Relaxed crystal structures

HfZr3 (P-6m2), relaxed in r2SCAN:
{"group": "P-6m2", "cell": {"a": 10.054, "c": 3.142}, "sites": [["Zr", "1a", 0, 0, 0], ["Zr", "3j", 0.4984, 0.5016, 0], ["Zr", "1d", "1/3", "2/3", 0.5], ["Zr", "1f", "2/3", "1/3", 0.5], ["Hf", "3k", 0.1664, 0.8336, 0.5], ["Zr", "3k", 0.8327, 0.1673, 0.5]]}
